Relaxed surfaces of AlTiFeIr (F-43m)

Miller indices refer to the conventional cell with roughly a = 6.0 Å. A slab's termination, or an adsorbate's site, needn't be the most stable one. Unless it was free, the lattice is the bulk crystal's, which may come from another functional.

A (110) slab (7 Al, 7 Fe, 7 Ir and 7 Ti atoms), relaxed in r2SCAN:
28
Lattice="4.2042 0 0 0 5.9456 0 0 0 27.3126" pbc="T T F"
Al 0 0.008 7.251
Ti 0 2.959 7.34
Ir 2.102 4.515 7.444
Fe 2.102 1.407 7.488
Ti 2.102 0.012 9.446
Al 2.102 2.978 9.443
Fe 0 4.446 9.44
Ir 0 1.498 9.453
Ti 0 2.974 11.547
Al 0 0.001 11.554
Fe 2.102 1.491 11.564
Ir 2.102 4.458 11.56
Ti 2.102 0.005 13.656
Ir 0 1.49 13.656
Al 2.102 2.975 13.656
Fe 0 4.464 13.656
Fe 2.102 1.491 15.748
Al 0 0.001 15.758
Ti 0 2.974 15.766
Ir 2.102 4.458 15.753
Ti 2.102 0.012 17.867
Ir 0 1.498 17.859
Al 2.102 2.978 17.869
Fe 0 4.446 17.873
Fe 2.102 1.407 19.825
Ir 2.102 4.515 19.868
Ti 0 2.959 19.973
Al 0 0.008 20.062

A (111) slab (5 Al, 5 Fe, 5 Ir and 5 Ti atoms), relaxed in r2SCAN with the first 10 atoms held:
20
Lattice="4.2042 0 0 -2.1021 3.6409 0 0 0 31.0053" pbc="T T F"
Al 0 2.427 11.641
Ir 2.102 1.214 12.499
Ti 0 0 13.357
Fe 0 2.427 14.215
Al 2.102 1.214 15.074
Ir 0 0 15.932
Ti 0 2.427 16.79
Fe 2.102 1.214 17.648
Al 0 0 18.506
Ir 0 2.427 19.364
Fe 2.102 1.214 7.642
Al 0 0 8.285
Ir 0 2.427 9.06
Ti 2.102 1.214 9.905
Fe 0 0 10.819
Ti 2.102 1.214 20.216
Fe 0 0 21.115
Al 0 2.427 21.999
Ir 2.102 1.214 22.729
Ti 0 0 23.536

A (331) slab (8 Al, 8 Fe, 8 Ir and 8 Ti atoms), relaxed in r2SCAN with the first 12 atoms held:
32
Lattice="4.2042 0 0 2.1021 9.1628 0 0 0 25.2711" pbc="T T F"
Ir 2.102 5.305 10.76
Ti 4.204 3.858 11.101
Fe 2.102 2.411 11.442
Al 4.204 0.965 11.783
Ir 4.204 8.681 12.124
Ti 2.102 7.234 12.465
Fe 4.204 5.787 12.806
Al 2.102 4.34 13.147
Ir 4.204 2.894 13.488
Ti 2.102 1.447 13.829
Fe 0 0 14.17
Al 4.204 7.716 14.511
Fe 2.102 1.223 7.611
Al 2.102 9.093 7.714
Ir 4.204 7.739 8.134
Ti 2.102 6.25 8.386
Fe 4.204 4.778 8.854
Al 2.102 3.365 9.025
Ir 4.204 1.962 9.37
Ti 2.102 0.511 9.732
Fe 2.102 8.135 10.097
Al 4.204 6.738 10.425
Ir 2.102 6.291 14.846
Ti 4.204 4.857 15.154
Fe 2.102 3.372 15.553
Al 4.204 1.904 15.925
Ir 2.102 0.495 16.194
Ti 2.102 8.203 16.599
Fe 4.204 6.677 16.794
Ir 4.204 3.988 17.409
Al 2.102 5.427 17.369
Ti 2.102 2.57 17.762

A (100) slab (5 Al, 5 Fe, 5 Ir and 5 Ti atoms), relaxed in r2SCAN with the first 8 atoms held:
20
Lattice="4.2042 0 0 0 4.2042 0 0 0 28.0776" pbc="T T F"
Fe 2.102 0 11.809
Ir 0 2.102 11.809
Al 0 0 13.296
Ti 2.102 2.102 13.296
Ir 2.102 0 14.782
Fe 0 2.102 14.782
Ti 0 0 16.268
Al 2.102 2.102 16.268
Al 0 0 7.334
Ti 2.102 2.102 7.344
Ir 2.102 0 8.799
Fe 0 2.102 8.782
Ti 0 0 10.331
Al 2.102 2.102 10.33
Fe 2.102 0 17.722
Ir 0 2.102 17.724
Al 0 0 19.225
Ti 2.102 2.102 19.287
Fe 0 2.102 20.534
Ir 2.102 0 20.564

A (210) slab (16 Al, 16 Fe, 16 Ir and 16 Ti atoms), relaxed in r2SCAN:
64
Lattice="5.9456 0 0 0 13.2948 0 0 0 25.3358" pbc="T T F"
Al 0.023 13.209 7.441
Ti 3.004 13.173 7.444
Ir 1.458 11.32 8.115
Fe 4.486 11.404 8.134
Ir 4.377 4.72 8.227
Fe 1.611 4.772 8.281
Al 5.929 9.286 8.546
Al 2.95 2.701 8.638
Ti 0.033 2.834 8.616
Ti 2.946 9.258 8.658
Fe 1.507 0.743 9.286
Ir 4.461 0.745 9.307
Ir 1.413 7.294 9.341
Fe 4.551 7.298 9.373
Al 2.968 11.991 10.018
Ti 5.931 11.973 10.013
Al 5.942 5.324 10.08
Ti 2.95 5.362 10.075
Fe 1.489 9.955 10.631
Ir 4.438 9.964 10.636
Ir 1.475 3.321 10.689
Fe 4.47 3.32 10.673
Al 0.004 1.331 11.329
Ti 2.977 1.347 11.328
Al 2.957 7.952 11.279
Ti 5.926 7.978 11.283
Ir 1.492 12.639 12.007
Fe 4.459 12.642 12.009
Fe 1.468 5.973 12.062
Ir 4.46 5.99 12.061
Ti 2.973 10.626 12.637
Al 5.942 10.63 12.641
Ti 0 3.999 12.699
Al 2.969 3.994 12.695
Fe 1.486 1.982 13.327
Ir 4.465 1.985 13.329
Ir 1.487 8.634 13.275
Fe 4.441 8.651 13.274
Ti 0.004 13.277 14.008
Al 2.977 13.293 14.007
Ti 2.953 6.646 14.053
Al 5.93 6.672 14.057
Ir 4.448 11.303 14.647
Ir 1.465 4.66 14.7
Fe 4.462 4.669 14.705
Fe 1.498 11.305 14.663
Al 5.94 2.633 15.318
Ti 2.958 2.651 15.322
Al 2.969 9.3 15.256
Ti 5.922 9.262 15.261
Ir 1.488 0.585 16.029
Fe 4.48 0.586 16.05
Fe 1.578 7.326 15.963
Ir 4.386 7.33 15.995
Ti 5.918 5.367 16.677
Ti 3.006 11.791 16.72
Al 5.923 11.923 16.698
Al 2.956 5.338 16.79
Ir 1.404 9.904 17.109
Fe 4.584 9.852 17.055
Fe 1.513 3.22 17.201
Ir 4.431 3.305 17.221
Al 2.996 1.416 17.895
Ti 0.031 1.452 17.892
